Relaxed crystal structures

KBaCo2O4 (P21), relaxed in r2SCAN+U:
{"group": "P2_1", "cell": {"a": 5.734, "b": 7.598, "c": 5.94, "beta": 90.67}, "sites": [["K", "2a", 0.7874, 0, 0.6067], ["Ba", "2a", 0.2852, 0.2183, 0.8908], ["Co", "2a", 0.2779, -0.0299, 0.3303], ["Co", "2a", 0.7817, 0.2381, 0.1852], ["O", "2a", 0.0903, 0.172, 0.2894], ["O", "2a", 0.5665, 0.0389, 0.1955], ["O", "2a", 0.3128, 0.9407, 0.6359], ["O", "2a", 0.1909, 0.7905, 0.1399]]}

KCoO2 (P212121), relaxed in r2SCAN+U:
{"group": "P2_12_12_1", "cell": {"a": 5.747, "b": 5.758, "c": 7.562}, "sites": [["K", "4a", 0.0293, 0.1431, 0.1118], ["Co", "4a", 0.0221, 0.6818, 0.8744], ["O", "4a", 0.0703, 0.3825, 0.8066], ["O", "4a", 0.1842, 0.2098, 0.4431]]}
